Relaxed structures from a DFT study of these cases:
- bis(cyclopentadienyl)cobalt adsorbed on a full inhibitor layer of bis(dimethylamino)dimethylsilane (bound by SiMe2(NMe2)2 + H* → SiC4H12N* + C2H7N; 0.7 per nm²) on methylated amorphous SiO2 (a model of SiOCH), with 2.8 Si-CH3 and 1.4 OH per nm²
- the reaction O-H* + CoCp2 → O-Co(C5H5)* + CpH (CoCp2 = bis(cyclopentadienyl)cobalt) at a full inhibitor layer of bis(dimethylamino)dimethylsilane (bound by SiMe2(NMe2)2 + H* → SiC4H12N* + C2H7N; 0.7 per nm²) on methylated amorphous SiO2 (a model of SiOCH), with 2.8 Si-CH3 and 1.4 OH per nm²
- the reaction O-[C4H12NSi]* + CoCp2 → O-Co(C5H5)* + [C4H12NSi]C5H5 (CoCp2 = bis(cyclopentadienyl)cobalt) at a full inhibitor layer of bis(dimethylamino)dimethylsilane (bound by SiMe2(NMe2)2 + H* → SiC4H12N* + C2H7N; 0.7 per nm²) on methylated amorphous SiO2 (a model of SiOCH), with 2.8 Si-CH3 and 1.4 OH per nm²

They can include metastable forms and reference structures, such as a clean host or a free molecule. Learned potentials proposed many of the starting structures, and made any amorphous part.

A slab (C18CoH41NO56Si30, net moment 1 μB), relaxed in r2SCAN+rVV10 with the first 34 atoms held:
147
Lattice="12.0481 0 0 -0.1842 12.0409 0 0 0 27.5" pbc="T T F"
H 6.495 8.504 6
H 1.397 2.37 6.221
H 5.891 4.253 6.189
H 11.44 11.547 6.235
O 0.269 11.591 6.618
O 0.771 2.226 6.933
O 8.161 3.645 7.092
H 10.633 4.226 7.212
Si 6.606 3.958 7.436
Si 6.571 8.685 7.449
Si 0.771 0.764 7.654
O 7.192 10.182 7.743
H 2.94 4.14 7.884
Si 9.444 3.98 8.027
O 5.941 2.668 8.148
O 7.549 7.546 8.092
O 5.076 8.57 8.086
O 2.237 0.405 8.21
O 6.488 5.182 8.481
O 9.145 0.083 8.704
O 11.695 0.874 8.784
O 9.067 5.368 8.81
O 3.884 10.753 8.875
O 9.703 2.679 8.951
Si 7.654 6.183 8.968
Si 7.948 10.878 9
Si 3.326 0.06 9.347
Si 10.2 1.178 9.301
Si 4.285 9.267 9.312
O 8.806 9.659 9.647
O 2.968 8.441 9.835
O 6.863 11.426 10.101
O 5.329 9.28 10.562
O 2.308 11.819 10.685
Si 3.016 4.301 9.33
O 3.019 5.896 9.466
O 4.474 1.163 9.662
Si 5.366 2.515 9.669
O 4.381 3.743 9.99
O 1.797 3.61 10.148
O 7.301 6.471 10.512
Si 2.853 7.024 10.581
O 6.536 2.632 10.807
O 10.327 1.088 10.904
Si 9.204 9.484 11.214
O 1.412 6.786 11.291
O 11.73 3.26 11.547
O 10.68 10.034 11.487
O 4.135 7.034 11.588
Si 1.302 3.316 11.664
O 9.019 7.97 11.719
Si 7.094 11.469 11.714
Si 10.467 2.333 11.928
O 9.041 3.157 11.87
Si 7.672 7.094 11.949
Si 4.969 8.403 11.92
Si 7.578 2.416 12.035
Si 2.01 0.295 12.133
O 7.932 0.85 12.055
O 8.179 10.355 12.098
O 1.976 1.93 12.2
O 0.319 11.84 12.34
O 6.41 7.971 12.518
O 1.694 4.569 12.65
O 5.868 11.266 12.747
Si 1.164 6.116 12.754
Si 11.437 10.613 12.791
O 3.972 9.25 12.867
O 7.995 5.954 13.019
O 0.285 9.361 13.283
O 2.751 11.621 13.256
O 10.76 1.817 13.417
O 11.706 6.117 13.361
O 7.066 2.758 13.535
H 9.232 3.898 13.73
O 1.933 7.172 13.741
O 10.412 11.242 13.898
Si 3.354 10.283 13.957
Si 1.137 8.481 14.343
Si 5.969 11.245 14.412
Si 10.313 0.704 14.505
O 9.188 4.289 14.613
Si 8.5 5.775 14.561
H 7.051 9.111 14.732
H 8.279 10.37 14.724
O 8.756 0.995 14.81
O 6.208 0.729 14.934
Si 7.369 1.863 14.904
H 2.84 2.065 14.898
Si 11.286 6.49 14.928
O 9.702 6.833 14.915
O 2.27 9.495 14.887
H 1.107 2.414 14.973
O 4.537 10.699 14.951
C 7.274 10.128 15.059
O 0.056 7.86 15.375
H 6.238 5.476 15.461
C 1.985 2.172 15.575
H 11.466 4.176 15.735
C 7.124 6.051 15.728
H 6.842 7.106 15.715
O 11.157 0.918 15.837
H 3.104 6.339 15.778
C 11.769 5.157 16.1
H 2.19 3.031 16.236
H 7.248 10.146 16.152
N 1.773 0.936 16.31
H 0.801 5.168 16.269
H 3.827 0.525 16.444
C 7.241 2.776 16.489
H 6.345 3.397 16.527
C 3.747 6.397 16.644
H 8.111 3.396 16.689
H 7.393 5.808 16.756
H 4.189 8.59 16.768
H 0.503 10.237 16.923
Si 0.225 0.632 17.007
C 2.947 0.573 17.09
H 11.286 5.325 17.066
C 4.321 7.599 17.179
H 7.156 2.024 17.278
H 3.816 4.307 17.403
C 4.122 5.339 17.491
H 2.633 11.628 17.543
H 10.949 10.575 17.582
C -0.058 10.908 17.576
H 0.517 7.58 17.831
H 3.162 1.297 17.895
H 11.829 2.839 18.016
C 5.155 7.254 18.285
C 11.856 1.812 18.388
C 4.977 5.873 18.523
Co 3.124 6.783 18.635
H 0.323 10.787 18.593
C 1.105 7.339 18.703
H 10.879 1.593 18.826
H 5.728 7.939 18.889
H 0.808 5.149 18.979
H 0.549 1.764 19.189
H 2.062 9.311 19.188
H 5.42 5.303 19.326
C 1.257 6.076 19.302
C 1.94 8.265 19.427
C 2.194 6.215 20.384
C 2.541 7.586 20.515
H 2.535 5.412 21.02
H 3.229 8.006 21.23

A slab (C18CoH41NO56Si30, net moment 1 μB), relaxed in r2SCAN+rVV10 with the first 34 atoms held:
147
Lattice="12.0481 0 0 -0.1842 12.0409 0 0 0 27.5" pbc="T T F"
H 6.495 8.504 6
H 1.397 2.37 6.221
H 5.891 4.253 6.189
H 11.44 11.547 6.235
O 0.269 11.591 6.618
O 0.771 2.226 6.933
O 8.161 3.645 7.092
H 10.633 4.226 7.212
Si 6.606 3.958 7.436
Si 6.571 8.685 7.449
Si 0.771 0.764 7.654
O 7.192 10.182 7.743
H 2.94 4.14 7.884
Si 9.444 3.98 8.027
O 5.941 2.668 8.148
O 7.549 7.546 8.092
O 5.076 8.57 8.086
O 2.237 0.405 8.21
O 6.488 5.182 8.481
O 9.145 0.083 8.704
O 11.695 0.874 8.784
O 9.067 5.368 8.81
O 3.884 10.753 8.875
O 9.703 2.679 8.951
Si 7.654 6.183 8.968
Si 7.948 10.878 9
Si 3.326 0.06 9.347
Si 10.2 1.178 9.301
Si 4.285 9.267 9.312
O 8.806 9.659 9.647
O 2.968 8.441 9.835
O 6.863 11.426 10.101
O 5.329 9.28 10.562
O 2.308 11.819 10.685
Si 3.017 4.298 9.33
O 3.018 5.893 9.463
O 4.473 1.163 9.662
Si 5.367 2.514 9.669
O 4.384 3.744 9.991
O 1.803 3.6 10.15
O 7.303 6.466 10.514
Si 2.853 7.022 10.576
O 6.537 2.627 10.806
O 10.325 1.088 10.904
Si 9.202 9.48 11.214
O 1.409 6.784 11.28
O 11.729 3.26 11.542
O 10.68 10.027 11.487
O 4.136 7.03 11.581
Si 1.3 3.312 11.665
O 9.018 7.966 11.719
Si 7.093 11.467 11.714
Si 10.466 2.335 11.926
O 9.039 3.156 11.869
Si 4.969 8.4 11.919
Si 7.577 2.413 12.036
Si 7.673 7.089 11.951
Si 2.005 0.291 12.134
O 7.933 0.847 12.059
O 8.175 10.35 12.097
O 1.97 1.926 12.213
O 0.313 11.834 12.336
O 6.409 7.965 12.517
O 1.69 4.569 12.646
Si 1.158 6.116 12.743
O 5.864 11.266 12.744
Si 11.429 10.611 12.792
O 3.973 9.245 12.867
O 8 5.954 13.025
O 11.699 6.12 13.345
O 0.272 9.362 13.3
O 2.739 11.609 13.258
O 10.758 1.822 13.416
O 7.062 2.757 13.535
H 9.223 3.889 13.74
O 1.927 7.169 13.731
O 10.396 11.244 13.889
Si 3.349 10.274 13.959
Si 1.133 8.474 14.346
Si 5.965 11.245 14.408
Si 10.31 0.706 14.499
O 9.173 4.278 14.623
Si 8.497 5.769 14.569
H 7.05 9.113 14.723
H 8.275 10.376 14.73
O 8.756 1.003 14.818
O 6.206 0.728 14.932
Si 7.365 1.864 14.905
Si 11.293 6.469 14.922
O 9.709 6.812 14.932
O 2.272 9.48 14.89
O 4.533 10.7 14.948
C 7.269 10.129 15.057
H 3.026 1.697 15.229
H 1.337 2.221 15.178
O 0.062 7.837 15.379
H 6.23 5.479 15.453
H 11.508 4.137 15.659
C 7.114 6.055 15.728
H 6.833 7.11 15.71
O 11.175 0.914 15.819
C 2.129 1.858 15.836
H 3.065 6.536 15.774
C 11.803 5.109 16.053
H 7.236 10.141 16.15
H 0.837 5.128 16.211
N 1.732 0.613 16.477
C 7.226 2.772 16.492
H 6.332 3.397 16.523
H 2.357 2.654 16.564
C 3.703 6.52 16.644
H 3.719 -0.001 16.731
H 8.095 3.389 16.702
H 7.374 5.813 16.759
H 4.2 8.686 16.915
H -0.132 10.059 16.857
H 11.328 5.237 17.029
Si 0.113 0.491 17.062
H 3.722 4.377 17.241
C 2.796 0.071 17.31
H 7.13 2.019 17.278
C 4.308 7.668 17.261
C 4.051 5.392 17.408
C 11.61 10.796 17.602
H 2.354 11.104 17.644
H 0.458 7.525 17.841
H 10.533 10.684 17.753
H 11.991 2.736 18.04
H 3.007 0.692 18.197
C 5.119 7.227 18.345
C 11.802 1.725 18.41
C 4.896 5.836 18.488
H 0.045 10.544 18.547
Co 3.072 6.775 18.645
H 10.761 1.682 18.735
C 1.045 7.28 18.713
H 0.792 5.08 18.943
H 5.702 7.852 19.004
H 0.386 1.565 19.286
H 5.312 5.202 19.258
C 1.216 6.009 19.29
H 1.941 9.267 19.256
C 1.847 8.213 19.465
C 2.147 6.146 20.374
C 2.461 7.524 20.538
H 2.504 5.338 20.994
H 3.135 7.944 21.267

A slab (C18CoH41NO56Si30, net moment 1 μB), relaxed in r2SCAN+rVV10 with the first 34 atoms held:
147
Lattice="12.0481 0 0 -0.1842 12.0409 0 0 0 27.5" pbc="T T F"
H 6.495 8.504 6
H 1.397 2.37 6.221
H 5.891 4.253 6.189
H 11.44 11.547 6.235
O 0.269 11.591 6.618
O 0.771 2.226 6.933
O 8.161 3.645 7.092
H 10.633 4.226 7.212
Si 6.606 3.958 7.436
Si 6.571 8.685 7.449
Si 0.771 0.764 7.654
O 7.192 10.182 7.743
H 2.94 4.14 7.884
Si 9.444 3.98 8.027
O 5.941 2.668 8.148
O 7.549 7.546 8.092
O 5.076 8.57 8.086
O 2.237 0.405 8.21
O 6.488 5.182 8.481
O 9.145 0.083 8.704
O 11.695 0.874 8.784
O 9.067 5.368 8.81
O 3.884 10.753 8.875
O 9.703 2.679 8.951
Si 7.654 6.183 8.968
Si 7.948 10.878 9
Si 3.326 0.06 9.347
Si 10.2 1.178 9.301
Si 4.285 9.267 9.312
O 8.806 9.659 9.647
O 2.968 8.441 9.835
O 6.863 11.426 10.101
O 5.329 9.28 10.562
O 2.308 11.819 10.685
Si 3.018 4.299 9.33
O 3.017 5.895 9.468
O 4.473 1.163 9.662
Si 5.368 2.514 9.671
O 4.385 3.745 9.991
O 1.803 3.602 10.149
O 7.303 6.465 10.515
Si 2.85 7.024 10.58
O 6.533 2.622 10.817
O 10.325 1.088 10.902
Si 9.2 9.479 11.213
O 1.406 6.791 11.286
O 11.728 3.265 11.534
O 10.677 10.03 11.478
O 4.133 7.035 11.587
Si 1.299 3.318 11.664
O 9.022 7.964 11.719
Si 7.094 11.468 11.716
Si 10.464 2.34 11.919
O 9.038 3.162 11.856
Si 4.972 8.401 11.92
Si 7.583 2.412 12.039
Si 7.676 7.087 11.953
Si 2.001 0.299 12.129
O 7.939 0.846 12.065
O 8.171 10.346 12.098
O 1.97 1.933 12.213
O 0.308 11.847 12.324
O 6.411 7.964 12.518
O 1.687 4.575 12.645
Si 1.155 6.12 12.748
Si 11.43 10.618 12.779
O 5.865 11.273 12.75
O 3.981 9.253 12.871
O 8.001 5.952 13.029
O 0.287 9.373 13.275
O 2.728 11.618 13.261
O 10.751 1.83 13.408
O 11.698 6.123 13.356
O 7.092 2.754 13.548
O 1.927 7.177 13.733
H 9.243 3.89 13.753
O 10.4 11.247 13.88
Si 3.354 10.286 13.953
Si 1.132 8.487 14.333
Si 5.967 11.25 14.416
Si 10.343 0.712 14.503
O 9.196 4.289 14.631
Si 8.5 5.772 14.573
H 7.037 9.103 14.72
H 8.268 10.363 14.74
O 6.239 0.728 14.945
O 8.794 1.006 14.865
Si 7.397 1.864 14.922
Si 11.289 6.49 14.928
O 9.704 6.826 14.936
O 2.267 9.496 14.882
O 4.523 10.729 14.953
C 7.259 10.116 15.061
O 0.048 7.872 15.364
H 6.233 5.466 15.45
H 11.536 4.175 15.729
C 7.113 6.045 15.731
H 6.826 7.099 15.72
O 11.289 0.905 15.769
H 3.134 6.66 15.818
H 2.765 0.62 16.015
C 11.817 5.164 16.092
H 0.851 5.202 16.24
H 7.22 10.121 16.154
C 7.245 2.784 16.502
H 6.35 3.408 16.521
H 8.113 3.401 16.716
C 3.765 6.711 16.693
H 2.063 2.882 16.808
H 7.371 5.798 16.761
H 4.317 8.888 16.759
H 1.923 11.234 16.832
H -0.152 10.204 16.931
C 2.426 0.224 16.984
H 11.35 5.318 17.068
C 4.406 7.902 17.193
Si 11.76 0.601 17.328
H 7.141 2.037 17.293
H 10.264 10.574 17.45
H 3.767 4.619 17.455
C 4.111 5.639 17.537
N 1.357 1.024 17.557
C 11.316 10.825 17.617
H 3.298 0.211 17.65
H 0.521 7.789 17.724
C 1.769 2.4 17.754
H 10.676 2.7 18.073
H 0.966 2.99 18.195
H 9.647 1.303 18.35
C 5.177 7.551 18.325
C 10.679 1.66 18.408
H 2.631 2.447 18.431
C 4.925 6.173 18.593
Co 3.118 7.149 18.638
C 1.1 7.651 18.625
H 11.572 10.529 18.636
H 5.756 8.223 18.94
H 1.942 9.708 18.967
H 0.832 5.488 19.1
C 1.859 8.681 19.291
H 5.324 5.608 19.423
C 1.25 6.45 19.353
H 10.985 1.636 19.455
C 2.176 6.712 20.409
C 2.485 8.111 20.416
H 2.538 5.985 21.122
H 3.151 8.61 21.104

A slab (C8H31NO56Si30), relaxed in r2SCAN+rVV10 with the first 34 atoms held:
126
Lattice="12.0481 0 0 -0.1842 12.0409 0 0 0 27.5" pbc="T T F"
H 6.495 8.504 6
H 1.397 2.37 6.221
H 5.891 4.253 6.189
H 11.44 11.547 6.235
O 0.269 11.591 6.618
O 0.771 2.226 6.933
O 8.161 3.645 7.092
H 10.633 4.226 7.212
Si 6.606 3.958 7.436
Si 6.571 8.685 7.449
Si 0.771 0.764 7.654
O 7.192 10.182 7.743
H 2.94 4.14 7.884
Si 9.444 3.98 8.027
O 5.941 2.668 8.148
O 7.549 7.546 8.092
O 5.076 8.57 8.086
O 2.237 0.405 8.21
O 6.488 5.182 8.481
O 9.145 0.083 8.704
O 11.695 0.874 8.784
O 9.067 5.368 8.81
O 3.884 10.753 8.875
O 9.703 2.679 8.951
Si 7.654 6.183 8.968
Si 7.948 10.878 9
Si 3.326 0.06 9.347
Si 10.2 1.178 9.301
Si 4.285 9.267 9.312
O 8.806 9.659 9.647
O 2.968 8.441 9.835
O 6.863 11.426 10.101
O 5.329 9.28 10.562
O 2.308 11.819 10.685
Si 3.013 4.3 9.33
O 3.009 5.895 9.467
O 4.473 1.164 9.663
Si 5.365 2.516 9.669
O 4.38 3.746 9.99
O 1.798 3.605 10.15
O 7.305 6.468 10.515
Si 2.849 7.024 10.582
O 6.535 2.634 10.807
O 10.325 1.088 10.904
Si 9.207 9.486 11.213
O 1.411 6.788 11.299
O 11.729 3.258 11.549
O 10.683 10.037 11.485
O 4.137 7.031 11.581
Si 1.301 3.314 11.666
O 9.02 7.973 11.721
Si 7.095 11.468 11.713
Si 10.468 2.331 11.931
O 9.041 3.156 11.877
Si 7.673 7.098 11.95
Si 4.967 8.402 11.918
Si 7.576 2.415 12.035
Si 2.015 0.294 12.136
O 7.93 0.851 12.054
O 8.182 10.357 12.097
O 1.976 1.929 12.206
O 0.326 11.833 12.347
O 6.408 7.971 12.518
O 1.69 4.568 12.651
O 5.868 11.263 12.743
Si 1.162 6.116 12.762
Si 11.442 10.607 12.793
O 3.967 9.246 12.863
O 7.996 5.966 13.031
O 0.281 9.348 13.281
O 2.761 11.622 13.256
O 10.763 1.812 13.419
O 11.704 6.116 13.371
O 7.062 2.755 13.536
H 9.213 3.894 13.734
O 1.935 7.166 13.749
O 10.418 11.237 13.901
Si 3.355 10.279 13.957
Si 1.139 8.477 14.346
Si 5.971 11.239 14.407
Si 10.315 0.698 14.505
O 9.17 4.284 14.617
Si 8.499 5.775 14.569
H 7.067 9.115 14.73
H 8.288 10.379 14.704
O 8.755 0.985 14.801
O 6.205 0.723 14.932
Si 7.37 1.852 14.9
H 2.836 2.054 14.918
Si 11.293 6.489 14.942
O 9.702 6.819 14.947
O 2.265 9.499 14.884
O 4.546 10.686 14.947
H 1.121 2.463 15.063
C 7.288 10.134 15.05
H 6.238 5.44 15.445
O 0.061 7.859 15.383
C 2.005 2.154 15.625
C 7.1 6.044 15.728
H 6.801 7.094 15.692
O 11.142 0.917 15.847
H 11.369 4.193 15.817
H 0.837 5.067 16.119
C 11.796 5.154 16.101
H 7.272 10.162 16.143
N 1.766 0.884 16.294
H 2.264 2.963 16.329
H 3.822 0.496 16.406
C 7.256 2.752 16.493
H 6.341 3.342 16.557
H 8.112 3.393 16.68
H 7.368 5.812 16.76
H 0.262 10.184 16.803
C 2.936 0.444 17.042
Si 0.219 0.603 17.002
H 11.468 5.395 17.115
H 7.21 1.991 17.276
H 2.637 11.447 17.36
C -0.095 10.881 17.562
H 10.908 10.638 17.772
H 3.132 1.064 17.934
H 11.919 2.813 18.057
C 11.887 1.777 18.4
H 0.473 10.698 18.477
H 10.894 1.596 18.818
H 0.564 1.67 19.21

A slab (C18CoH41NO56Si30, net moment 1 μB), relaxed in r2SCAN+rVV10 with the first 34 atoms held:
147
Lattice="12.0481 0 0 -0.1842 12.0409 0 0 0 27.5" pbc="T T F"
H 6.495 8.504 6
H 1.397 2.37 6.221
H 5.891 4.253 6.189
H 11.44 11.547 6.235
O 0.269 11.591 6.618
O 0.771 2.226 6.933
O 8.161 3.645 7.092
H 10.633 4.226 7.212
Si 6.606 3.958 7.436
Si 6.571 8.685 7.449
Si 0.771 0.764 7.654
O 7.192 10.182 7.743
H 2.94 4.14 7.884
Si 9.444 3.98 8.027
O 5.941 2.668 8.148
O 7.549 7.546 8.092
O 5.076 8.57 8.086
O 2.237 0.405 8.21
O 6.488 5.182 8.481
O 9.145 0.083 8.704
O 11.695 0.874 8.784
O 9.067 5.368 8.81
O 3.884 10.753 8.875
O 9.703 2.679 8.951
Si 7.654 6.183 8.968
Si 7.948 10.878 9
Si 3.326 0.06 9.347
Si 10.2 1.178 9.301
Si 4.285 9.267 9.312
O 8.806 9.659 9.647
O 2.968 8.441 9.835
O 6.863 11.426 10.101
O 5.329 9.28 10.562
O 2.308 11.819 10.685
Si 3.025 4.286 9.321
O 3.052 5.883 9.45
O 4.474 1.16 9.663
Si 5.365 2.512 9.66
O 4.383 3.738 9.995
O 1.812 3.556 10.115
O 7.322 6.372 10.548
Si 2.862 7.013 10.554
O 6.546 2.648 10.768
O 10.356 1.102 10.903
O 1.398 6.753 11.208
Si 9.187 9.471 11.209
O 11.76 3.274 11.547
O 10.668 9.987 11.523
Si 1.329 3.284 11.638
O 4.121 7.042 11.59
O 9.009 7.941 11.626
O 9.063 3.202 11.732
Si 7.102 11.5 11.729
Si 10.464 2.381 11.901
Si 4.993 8.393 11.918
O 7.946 0.891 12.011
Si 7.624 2.47 11.959
Si 7.708 7.035 11.973
Si 1.966 0.259 12.123
O 8.164 10.353 12.096
O 1.957 1.892 12.217
O 0.279 11.796 12.326
O 6.425 7.928 12.497
O 1.794 4.545 12.579
Si 1.19 6.065 12.663
Si 11.396 10.591 12.829
O 5.916 11.338 12.834
O 4.06 9.246 12.929
O 8.117 6.068 13.192
O 2.663 11.536 13.239
O 11.742 5.974 13.274
O 10.703 1.87 13.407
O 7.123 2.864 13.449
O 0.191 9.343 13.424
O 1.922 7.151 13.638
H 10.056 8.362 13.95
O 10.366 11.27 13.894
H 8.437 9.033 14.043
Si 3.312 10.245 13.971
Si 1.096 8.373 14.36
Si 10.24 0.734 14.456
H 4.538 7.323 14.5
C 9.137 8.368 14.535
Si 5.856 11.444 14.495
H 5.031 4.703 14.646
O 8.662 0.964 14.713
Si 8.564 6.623 14.705
Si 7.373 1.976 14.811
O 6.093 0.973 14.924
Si 11.518 6.07 14.919
O 2.266 9.378 14.881
O 4.41 10.861 14.965
O 9.946 5.841 15.18
H 8.075 10.637 15.342
H 1.482 1.825 15.408
C 4.396 6.715 15.377
O 0.075 7.577 15.357
H 0.047 3.783 15.55
C 4.651 5.311 15.455
H 9.372 8.774 15.52
H 6.807 9.401 15.478
C 7.021 10.47 15.526
H 3.044 1.03 15.631
H 1.486 4.821 15.617
O 11.049 0.973 15.819
C 0.414 4.775 15.824
O 7.444 6.37 15.78
C 2.116 1.316 16.135
H 8.54 3.616 16.13
C 7.611 3.056 16.265
H 6.818 3.789 16.405
H 6.791 10.801 16.545
C 3.993 7.172 16.644
H 11.21 9.898 16.621
N 1.441 0.132 16.651
C 4.396 4.885 16.779
Co 5.933 6.332 16.78
H 2.375 2.04 16.927
H 0.278 4.899 16.901
H 3.744 8.188 16.907
H 3.044 11.14 17.02
Si 11.824 0.261 17.08
H 7.703 2.451 17.17
H 4.501 3.884 17.164
C 10.931 10.612 17.401
H 9.839 10.675 17.418
C 4.041 6.047 17.528
C 2.115 11.397 17.534
H 8.736 5.189 17.733
H 1.624 10.465 17.82
H 9.896 7.538 18.018
H 7.885 9.209 18.037
C 8.863 7.288 18.226
C 7.829 8.145 18.223
H 11.887 2.403 18.303
H 11.246 10.203 18.364
C 11.538 1.393 18.533
C 8.386 5.894 18.49
C 6.585 7.418 18.451
H 2.383 11.941 18.456
C 6.883 6.044 18.564
H 3.821 6.069 18.586
H 10.477 1.459 18.787
H 5.69 7.898 18.825
H 6.288 5.341 19.134
H 0.025 1.048 19.422
H 8.757 5.526 19.458

A slab (C13CoH35NO56Si30, net moment 1 μB), relaxed in r2SCAN+rVV10 with the first 34 atoms held:
136
Lattice="12.0481 0 0 -0.1842 12.0409 0 0 0 27.5" pbc="T T F"
H 6.495 8.504 6
H 1.397 2.37 6.221
H 5.891 4.253 6.189
H 11.44 11.547 6.235
O 0.269 11.591 6.618
O 0.771 2.226 6.933
O 8.161 3.645 7.092
H 10.633 4.226 7.212
Si 6.606 3.958 7.436
Si 6.571 8.685 7.449
Si 0.771 0.764 7.654
O 7.192 10.182 7.743
H 2.94 4.14 7.884
Si 9.444 3.98 8.027
O 5.941 2.668 8.148
O 7.549 7.546 8.092
O 5.076 8.57 8.086
O 2.237 0.405 8.21
O 6.488 5.182 8.481
O 9.145 0.083 8.704
O 11.695 0.874 8.784
O 9.067 5.368 8.81
O 3.884 10.753 8.875
O 9.703 2.679 8.951
Si 7.654 6.183 8.968
Si 7.948 10.878 9
Si 3.326 0.06 9.347
Si 10.2 1.178 9.301
Si 4.285 9.267 9.312
O 8.806 9.659 9.647
O 2.968 8.441 9.835
O 6.863 11.426 10.101
O 5.329 9.28 10.562
O 2.308 11.819 10.685
Si 3.029 4.282 9.319
O 3.061 5.879 9.44
O 4.474 1.16 9.663
Si 5.366 2.51 9.659
O 4.389 3.739 10
O 1.819 3.54 10.105
O 7.321 6.382 10.541
Si 2.863 7.01 10.542
O 6.549 2.64 10.763
O 10.351 1.097 10.904
O 1.394 6.748 11.179
Si 9.18 9.477 11.215
O 11.766 3.262 11.534
O 10.655 10.007 11.539
Si 1.334 3.278 11.631
O 4.124 7.037 11.577
O 9.013 7.947 11.643
O 9.066 3.202 11.714
Si 7.094 11.502 11.729
Si 10.466 2.382 11.895
Si 4.995 8.385 11.919
O 7.94 0.891 12.035
Si 7.631 2.473 11.952
Si 7.713 7.032 11.968
Si 1.964 0.253 12.127
O 8.145 10.347 12.101
O 1.964 1.889 12.219
O 0.273 11.804 12.348
O 6.425 7.911 12.498
O 1.797 4.55 12.553
Si 1.185 6.068 12.637
O 5.896 11.346 12.82
O 4.069 9.232 12.939
Si 11.368 10.614 12.853
O 8.129 6.023 13.146
H 4.738 5.071 13.171
O 11.737 5.965 13.24
O 2.662 11.518 13.233
O 10.692 1.892 13.41
O 7.128 2.901 13.433
O 0.141 9.365 13.476
O 1.904 7.171 13.603
O 10.316 11.309 13.892
Si 3.31 10.229 13.975
H 9.981 8.356 14.101
H 8.319 8.915 14.118
C 4.513 5.087 14.226
Si 1.075 8.371 14.359
Si 10.22 0.774 14.473
Si 5.842 11.464 14.481
C 9.031 8.278 14.63
H 4.287 2.939 14.738
Si 8.554 6.498 14.689
H 4.677 7.265 14.749
O 8.654 1.065 14.771
Si 7.328 2.024 14.803
O 6.061 1.004 14.882
Si 11.532 6.03 14.889
O 2.26 9.363 14.877
C 4.274 3.973 15.049
O 4.408 10.864 14.962
O 9.966 5.77 15.144
C 4.481 6.252 15.064
H 8.092 10.665 15.23
H 1.473 1.741 15.302
O 0.07 7.539 15.343
H 0.053 3.74 15.489
H 1.508 4.755 15.511
H 6.809 9.478 15.527
C 7.051 10.54 15.502
H 3.041 0.984 15.609
H 9.185 8.663 15.639
Co 5.944 5.034 15.74
O 7.425 6.088 15.722
O 11.05 0.985 15.825
C 0.445 4.724 15.756
C 2.093 1.276 16.07
H 8.221 3.86 16.207
C 7.442 3.102 16.294
C 4.058 4.44 16.397
C 4.15 5.847 16.399
H 11.131 9.91 16.497
H 6.911 10.929 16.517
N 1.432 0.103 16.622
H 6.477 3.556 16.647
H 2.314 2.041 16.833
H 0.349 4.844 16.837
H 3.036 11.12 17.027
Si 11.818 0.228 17.069
H 7.695 2.474 17.155
H 3.867 3.813 17.255
H 4.061 6.497 17.256
C 10.916 10.577 17.335
H 9.829 10.647 17.434
C 2.117 11.418 17.537
H 1.627 10.509 17.89
H 11.292 10.104 18.245
H 11.908 2.331 18.358
H 2.402 12.02 18.417
C 11.551 1.318 18.556
H 10.493 1.386 18.82
H 0.038 0.939 19.43
